Relaxed structures from a DFT study of interstitial H in amorphous In-Ga-Sn-Zn oxide (In:Ga:Sn:Zn = 2:1:1:2)

They can include metastable forms and reference structures, such as a clean host or a free molecule. Learned potentials proposed many of the starting structures, and made any amorphous part.

A periodic cell (Ga10HIn20O85Sn10Zn20, charge -1), relaxed in r2SCAN:
146
Lattice="12.0688 0 0 0 12.0688 0 0 0 12.0688" pbc="T T T"
O 3.556 8.945 0.049
O 4.702 1.756 0.319
In 0.972 11.883 0.283
O 5.588 4.281 0.424
O 0.44 1.867 0.825
O 9.525 1.942 0.781
Ga 0.629 8.03 0.839
O 7.547 8.757 0.813
O 5.553 11.231 0.784
O 10.875 11.707 0.832
O 2.632 4.196 0.931
O 0.967 9.842 1.012
O 8.933 4.564 1.205
Zn 5.935 7.771 1.318
H 8.311 11.035 1.321
O 4.058 6.461 1.443
O 2.94 11.671 1.451
O 9.938 9.019 1.798
Zn 1.671 2.883 1.903
O 11.957 6.724 1.922
Sn 3.026 9.61 1.891
In 10.836 4.974 2.049
Sn 10.885 1.235 2.139
Ga 5.201 5.1 2.051
O 6.768 6.112 2.163
In 5.134 1.783 2.324
In 2.074 5.878 2.348
Zn 11.469 10.415 2.323
Ga 8.25 9.556 2.426
Zn 8.518 3.188 2.492
O 1.994 7.982 2.464
O 4.93 9.025 2.626
Zn 5.651 10.864 2.705
O 0.392 0.072 2.787
O 7.201 1.83 2.875
O 0.698 4.301 2.939
O 2.951 2.15 3.122
O 10.593 3.015 3.111
Zn 10.802 7.848 3.101
O 5.237 3.664 3.213
O 7.413 10.824 3.548
In 2.297 0.203 3.639
O 9.888 6.251 3.606
O 4.73 0.218 3.654
O 9.783 0.419 3.709
O 7.688 8.31 3.765
O 2.591 10.223 3.787
Ga 7.958 0.49 3.869
O 3.362 5.187 3.882
Sn 7.824 6.304 3.936
O 11.639 9.353 4.008
O 8.109 4.218 4.218
Ga 3.544 3.404 4.386
Ga 0.045 3.533 4.508
In 1.541 8.623 4.62
O 0.946 6.611 4.731
In 5.351 8.467 4.707
Zn 6.48 3.184 4.759
O 5.992 6.469 4.859
O 0.321 1.799 5.024
Zn 11.193 6.339 5.322
Zn 10.63 1.038 5.435
O 3.462 7.812 5.446
Ga 5.087 0.327 5.522
O 7.041 0.637 5.485
O 4.753 2.443 5.497
O 1.941 3.665 5.592
O 5.401 10.371 5.635
O 2.704 0.406 5.706
O 10.991 4.46 5.666
In 2.613 5.817 5.735
Zn 10.793 9.941 5.685
Zn 7.315 10.611 5.855
O 8.473 6.198 5.99
Sn 8.998 4.141 6.173
O 9.273 2.148 6.274
O 8.96 9.802 6.317
O 11 7.926 6.414
O 11.439 11.619 6.374
O 6.882 3.946 6.593
Sn 1.575 1.855 6.689
Zn 8.963 7.899 6.725
O 1.549 9.235 6.765
In 6.148 5.922 6.906
Zn 2.455 10.966 6.936
O 4.13 5.038 7.191
O 4.867 0.566 7.382
O 5.595 7.887 7.446
Zn 8.204 1.053 7.519
In 3.521 8.123 7.568
In 5.105 2.757 7.665
O 1.846 6.641 7.697
O 11.954 1.987 7.855
O 7.318 11.28 7.871
Sn 0.213 8.157 7.981
O 2.883 2.647 8.057
O 1.627 0.159 8.173
O 9.462 4.492 8.166
O 3.752 10.194 8.297
Sn 11.64 11.998 8.348
O 11.114 9.884 8.484
O 7.043 2.191 8.564
Zn 11.004 3.456 8.628
O 8.313 8.176 8.573
In 2.554 4.748 8.652
In 8.941 10.162 8.672
Sn 5.505 11.191 8.655
O 9.674 0.173 8.809
O 7.032 5.829 8.86
Zn 7.701 4.01 8.992
O 11.08 6.883 9.02
Zn 9.107 6.488 9.265
Zn 2.9 1.069 9.481
O 0.602 4.476 9.508
In 6.309 7.763 9.512
O 3.89 7.848 9.679
O 1.08 8.795 9.718
O 4.989 3.144 9.854
O 6.216 9.845 10.032
O 4.897 0.341 10.145
In 2.867 9.655 10.222
O 10.609 2.513 10.442
O 11.832 11.725 10.443
O 3.381 5.219 10.492
Zn 11.447 9.698 10.489
In 6.514 1.94 10.627
In 12.023 6.221 10.714
O 2.393 2.347 10.87
O 7.911 3.679 10.93
O 9.26 9.902 10.873
O 2.6 11.592 10.947
O 7.804 0.412 11.013
In 9.882 0.48 11.109
In 0.492 3.079 11.133
O 8.754 6.705 11.224
Sn 3.924 3.562 11.539
Sn 3.731 6.92 11.512
O 5.796 7 11.47
O 11.233 8.089 11.659
Ga 9.564 3.511 11.78
In 7.26 10.617 11.775
O 1.651 6.854 11.862
O 11.294 4.612 11.982
Zn 7.307 5.449 11.974
Ga 9.319 8.309 12.008
Ga 4.16 12.049 11.97

A periodic cell (Ga10HIn20O85Sn10Zn20, charge -1), relaxed in HSE06:
146
Lattice="12.0688 0 0 0 12.0688 0 0 0 12.0688" pbc="T T T"
O 3.526 8.934 0.059
In 0.97 11.87 0.297
O 4.677 1.76 0.35
O 5.611 4.283 0.392
O 0.459 1.862 0.822
O 9.546 1.924 0.767
Ga 0.639 8.017 0.829
O 7.551 8.762 0.811
O 5.537 11.222 0.764
O 10.9 11.712 0.838
O 2.694 4.191 0.97
O 0.965 9.828 1.03
O 8.944 4.547 1.189
H 8.338 11.076 1.216
Zn 5.939 7.766 1.308
O 4.065 6.452 1.433
O 2.936 11.647 1.465
O 9.939 9.032 1.793
Zn 1.69 2.884 1.904
O 11.97 6.715 1.914
Sn 3.012 9.597 1.896
In 10.838 4.981 2.029
Ga 5.22 5.094 2.01
Sn 10.9 1.24 2.129
O 6.763 6.12 2.194
In 5.124 1.791 2.347
Zn 11.483 10.424 2.346
In 2.1 5.868 2.373
Ga 8.25 9.51 2.421
Zn 8.522 3.195 2.503
O 2.004 7.962 2.47
O 4.914 9.02 2.624
Zn 5.64 10.858 2.682
O 0.398 0.089 2.796
O 7.191 1.837 2.867
O 0.704 4.306 2.934
O 2.947 2.135 3.147
O 10.604 3.025 3.076
Zn 10.816 7.849 3.077
O 5.212 3.68 3.192
O 7.431 10.83 3.442
O 9.887 6.258 3.575
In 2.299 0.189 3.652
O 4.74 0.216 3.664
O 9.786 0.448 3.686
Ga 7.963 0.481 3.821
O 7.699 8.306 3.771
O 2.577 10.208 3.785
O 3.344 5.182 3.929
Sn 7.837 6.314 3.95
O 11.645 9.342 4.019
O 8.107 4.236 4.216
Ga 3.519 3.395 4.409
Ga 0.021 3.539 4.488
In 1.543 8.614 4.632
In 5.32 8.447 4.684
Zn 6.443 3.289 4.754
O 0.942 6.619 4.757
O 6.025 6.494 4.904
O 0.289 1.827 5.036
Zn 11.179 6.343 5.326
Zn 10.61 1.048 5.437
Ga 5.168 0.286 5.505
O 7.089 0.56 5.461
O 4.773 2.457 5.495
O 3.46 7.804 5.471
O 1.94 3.654 5.612
O 10.972 4.462 5.643
O 5.439 10.334 5.588
O 2.628 0.41 5.715
Zn 10.814 9.937 5.71
In 2.591 5.813 5.763
Zn 7.338 10.586 5.865
O 8.531 6.202 5.966
Sn 8.993 4.152 6.17
O 9.252 2.167 6.274
O 8.976 9.792 6.328
O 11.02 7.925 6.437
O 11.419 11.633 6.389
O 6.892 3.991 6.593
Sn 1.546 1.858 6.687
Zn 8.98 7.895 6.741
O 1.554 9.229 6.778
In 6.113 5.927 6.939
Zn 2.443 10.977 6.963
O 4.114 5.026 7.208
O 4.88 0.532 7.344
Zn 8.204 1.051 7.525
O 5.565 7.871 7.497
In 3.507 8.126 7.589
In 5.07 2.727 7.655
O 1.85 6.64 7.717
O 11.949 1.98 7.859
O 7.308 11.267 7.884
Sn 0.22 8.162 7.995
O 2.869 2.637 8.051
O 1.605 0.159 8.196
O 9.463 4.49 8.152
O 3.759 10.197 8.316
Sn 11.63 11.998 8.355
O 7.007 2.201 8.527
O 11.115 9.888 8.478
Zn 11.002 3.455 8.63
O 8.309 8.187 8.577
In 2.559 4.738 8.674
In 8.944 10.165 8.67
Sn 5.503 11.193 8.671
O 9.672 0.166 8.806
O 7.031 5.845 8.867
Zn 7.697 4.019 8.961
O 11.097 6.89 9.035
Zn 9.11 6.51 9.277
Zn 2.869 1.076 9.496
O 0.611 4.473 9.518
In 6.31 7.779 9.523
O 3.861 7.858 9.698
O 1.08 8.827 9.712
O 4.977 3.126 9.858
O 6.223 9.857 10.043
O 4.886 0.348 10.138
In 2.863 9.661 10.237
O 10.615 2.507 10.443
O 11.818 11.733 10.445
O 3.393 5.213 10.505
Zn 11.438 9.698 10.485
In 6.522 1.945 10.589
In 12.023 6.209 10.719
O 2.388 2.378 10.871
O 7.924 3.667 10.9
O 9.272 9.897 10.855
O 7.807 0.431 10.976
O 2.596 11.592 10.969
In 9.882 0.47 11.119
In 0.48 3.066 11.13
O 8.755 6.717 11.229
Sn 3.933 3.558 11.545
Sn 3.724 6.921 11.512
O 5.781 7.012 11.46
O 11.236 8.079 11.663
Ga 9.563 3.491 11.775
O 1.65 6.85 11.84
In 7.267 10.647 11.78
Zn 7.317 5.438 11.931
O 11.301 4.604 11.974
Ga 9.322 8.324 11.999
Ga 4.152 12.06 11.98

A periodic cell (Ga10HIn20O85Sn10Zn20, charge -1), relaxed in r2SCAN:
146
Lattice="12.0688 0 0 0 12.0688 0 0 0 12.0688" pbc="T T T"
Ga 4.06 0.135 -0.001
Zn 7.367 5.559 0.007
O 3.565 8.929 0.084
O 5.415 4.321 0.443
In 0.966 11.867 0.391
O 4.048 1.879 0.633
O 5.555 11.38 0.666
O 0.417 1.855 0.827
O 9.531 1.934 0.804
O 2.228 4.263 0.839
O 7.498 8.937 0.839
Ga 0.624 8.044 0.874
O 10.802 11.666 0.955
O 0.938 9.838 1.092
O 8.899 4.577 1.298
Zn 5.864 7.892 1.267
In 6.078 2.241 1.384
O 3.949 6.44 1.463
O 2.944 11.575 1.506
O 9.856 9.004 1.84
O 11.908 6.747 1.934
Sn 3.016 9.574 1.941
Zn 1.587 2.881 1.998
In 10.814 4.991 2.137
Ga 5.176 5.208 2.104
O 6.755 6.228 2.141
Sn 10.912 1.233 2.202
In 2.001 5.855 2.423
O 1.97 7.957 2.5
Ga 8.185 9.376 2.536
Zn 11.496 10.469 2.459
O 4.958 9.104 2.611
Zn 5.559 11.082 2.59
Zn 8.659 3.219 2.655
O 0.479 0.1 2.779
O 7.515 11.033 2.801
O 5.389 3.588 2.985
O 7.355 1.899 3.135
O 10.572 2.994 3.137
O 0.61 4.357 3.072
Zn 10.819 7.875 3.131
O 2.547 2.239 3.445
In 2.447 0.19 3.653
O 4.666 0.261 3.692
O 9.825 6.337 3.651
O 9.884 0.325 3.786
Ga 8.059 0.365 3.847
O 2.599 10.176 3.848
O 3.403 5.032 3.856
O 7.599 8.368 3.945
Sn 7.782 6.32 3.99
Ga 3.881 3.243 4.065
O 11.618 9.356 4.074
O 8.107 4.29 4.281
Zn 6.591 3.039 4.681
Ga 0.131 3.639 4.727
O 0.971 6.584 4.729
In 5.306 8.46 4.692
In 1.542 8.599 4.666
O 5.911 6.423 4.8
O 0.231 1.865 5.123
Ga 5.194 0.238 5.444
O 7.152 0.373 5.439
O 4.858 2.444 5.424
Zn 11.223 6.371 5.366
O 3.448 7.743 5.443
Zn 10.587 1.079 5.529
O 5.473 10.314 5.618
O 10.865 4.535 5.683
In 2.652 5.717 5.719
O 2.611 0.414 5.767
Zn 10.807 9.949 5.776
O 1.58 3.878 6.018
O 8.342 6.228 6.071
Zn 7.309 10.541 6.111
Sn 8.943 4.177 6.241
O 9.215 2.177 6.385
O 8.977 9.76 6.442
O 11.399 11.636 6.449
O 11.013 7.927 6.479
O 6.858 3.91 6.609
Sn 1.54 1.883 6.717
Zn 8.974 7.859 6.814
O 1.558 9.233 6.782
In 6.08 5.898 6.879
Zn 2.413 10.984 6.952
O 4.107 4.989 7.204
O 4.975 0.582 7.284
O 5.57 7.885 7.395
In 5.123 2.751 7.567
In 3.497 8.127 7.568
Zn 8.275 1.073 7.722
O 1.844 6.659 7.728
O 11.959 1.992 7.964
O 2.969 2.587 8.036
Sn 0.263 8.153 8.031
O 7.33 11.291 8.02
O 1.605 0.129 8.245
O 9.445 4.595 8.232
O 3.753 10.241 8.292
Sn 11.652 12.01 8.415
In 2.459 4.677 8.62
O 11.134 9.876 8.557
O 7.031 2.23 8.681
Zn 10.977 3.479 8.676
O 8.267 8.123 8.662
Sn 5.459 11.302 8.695
In 8.979 10.132 8.753
O 9.699 0.162 8.87
O 6.705 5.729 8.921
Zn 7.716 4.076 9.027
O 11.101 6.94 9.094
Zn 9.182 6.535 9.384
Zn 2.841 1.059 9.497
O 0.533 4.513 9.54
In 6.222 7.738 9.484
O 3.907 7.849 9.683
O 1.169 8.857 9.725
O 5.008 3.35 9.898
H 5.349 4.267 9.854
O 6.01 9.836 10.018
O 4.853 0.53 10.143
In 2.965 9.708 10.253
O 10.563 2.541 10.482
O 3.34 5.229 10.481
Zn 11.582 9.711 10.528
O 11.832 11.717 10.539
O 2.302 2.489 10.674
In 6.649 1.963 10.755
In 12.02 6.224 10.774
O 9.174 9.915 10.929
O 7.885 0.292 10.964
O 7.951 3.877 10.963
O 2.587 11.634 10.999
In 9.922 0.48 11.186
In 0.437 3.132 11.205
O 8.766 6.785 11.308
Sn 3.689 6.923 11.516
O 5.777 7.029 11.521
Sn 3.689 3.589 11.649
In 7.13 10.585 11.632
O 11.242 8.153 11.684
Ga 9.551 3.542 11.848
O 1.628 6.913 11.851
O 11.226 4.653 12.042
Ga 9.351 8.388 12.051

A periodic cell (Ga10HIn20O85Sn10Zn20, charge -1), relaxed in HSE06:
146
Lattice="12.0688 0 0 0 12.0688 0 0 0 12.0688" pbc="T T T"
Ga 4.053 0.135 0.009
Zn 7.402 5.553 0.001
O 3.54 8.927 0.09
O 5.424 4.328 0.414
In 0.966 11.857 0.4
O 4.051 1.882 0.619
O 5.546 11.368 0.646
O 0.435 1.848 0.818
O 9.556 1.917 0.786
O 7.484 8.955 0.827
O 2.28 4.269 0.871
Ga 0.631 8.036 0.872
O 10.828 11.668 0.958
O 0.94 9.83 1.109
O 8.925 4.566 1.293
Zn 5.865 7.893 1.264
In 6.083 2.264 1.352
O 3.964 6.443 1.459
O 2.943 11.563 1.515
O 9.841 9.006 1.831
O 11.911 6.747 1.93
Sn 3.001 9.568 1.945
Zn 1.593 2.885 1.998
In 10.83 4.995 2.126
Ga 5.198 5.208 2.06
Sn 10.924 1.237 2.188
O 6.766 6.227 2.15
In 2.026 5.849 2.434
O 1.978 7.94 2.499
Ga 8.173 9.379 2.519
Zn 11.524 10.481 2.486
O 4.936 9.102 2.616
Zn 5.552 11.078 2.571
Zn 8.678 3.235 2.679
O 0.483 0.118 2.784
O 7.51 11.035 2.788
O 5.366 3.599 2.956
O 7.346 1.917 3.107
O 10.593 3 3.097
O 0.617 4.37 3.076
Zn 10.807 7.878 3.108
O 2.56 2.229 3.44
O 9.819 6.338 3.64
In 2.446 0.188 3.671
O 4.651 0.221 3.716
Ga 8.055 0.38 3.806
O 9.877 0.359 3.76
O 2.561 10.171 3.837
O 3.379 5.035 3.893
O 7.599 8.366 3.922
Sn 7.786 6.33 4
Ga 3.875 3.254 4.061
O 11.612 9.343 4.084
O 8.094 4.301 4.288
Zn 6.576 3.06 4.662
Ga 0.133 3.655 4.73
In 5.288 8.45 4.681
In 1.539 8.593 4.673
O 5.93 6.445 4.824
O 0.965 6.595 4.756
O 0.218 1.887 5.13
Ga 5.235 0.185 5.436
O 7.166 0.346 5.401
O 4.862 2.471 5.415
Zn 11.211 6.369 5.371
Zn 10.58 1.087 5.523
O 3.444 7.748 5.459
O 5.498 10.279 5.619
O 10.841 4.531 5.662
In 2.633 5.722 5.739
O 2.55 0.417 5.779
Zn 10.819 9.936 5.804
O 1.561 3.884 6.034
O 8.355 6.225 6.064
Zn 7.332 10.538 6.11
Sn 8.931 4.18 6.244
O 9.196 2.185 6.381
O 11.02 7.914 6.507
O 8.985 9.745 6.459
O 11.376 11.643 6.462
O 6.853 3.924 6.622
Sn 1.521 1.894 6.719
Zn 8.98 7.848 6.834
O 1.548 9.227 6.785
In 6.06 5.893 6.89
Zn 2.389 10.989 6.975
O 4.086 4.999 7.21
O 4.985 0.563 7.255
O 5.547 7.863 7.425
In 5.117 2.729 7.55
In 3.489 8.125 7.581
Zn 8.283 1.085 7.746
O 1.846 6.668 7.746
O 11.955 1.983 7.961
O 2.965 2.585 8.021
Sn 0.271 8.15 8.042
O 7.327 11.292 8.021
O 9.441 4.582 8.219
O 1.587 0.127 8.27
O 3.754 10.24 8.3
Sn 11.646 12.009 8.419
In 2.473 4.674 8.634
O 11.131 9.875 8.555
O 7.011 2.231 8.686
Zn 10.983 3.484 8.673
O 8.265 8.127 8.673
Sn 5.457 11.295 8.684
In 8.978 10.133 8.751
O 9.702 0.154 8.874
O 6.691 5.735 8.921
Zn 7.708 4.086 9.026
O 11.126 6.937 9.116
Zn 9.203 6.572 9.414
Zn 2.838 1.064 9.502
O 0.55 4.508 9.544
In 6.212 7.736 9.485
O 3.892 7.862 9.697
O 1.172 8.879 9.714
H 5.334 4.257 9.842
O 4.991 3.347 9.888
O 6.025 9.836 9.998
O 4.845 0.512 10.118
In 2.96 9.712 10.259
O 10.576 2.534 10.478
O 3.342 5.234 10.493
Zn 11.579 9.708 10.521
O 11.824 11.719 10.54
O 2.303 2.509 10.673
In 6.651 1.951 10.752
In 12.04 6.209 10.782
O 9.173 9.911 10.921
O 7.898 0.285 10.968
O 7.976 3.878 10.956
O 2.584 11.629 11.018
In 9.927 0.47 11.191
In 0.431 3.109 11.19
O 8.78 6.798 11.328
Sn 3.69 6.929 11.517
O 5.764 7.043 11.514
Sn 3.695 3.592 11.646
In 7.123 10.586 11.613
O 11.252 8.153 11.685
Ga 9.562 3.527 11.848
O 1.632 6.915 11.842
O 11.249 4.639 12.036
Ga 9.364 8.402 12.055
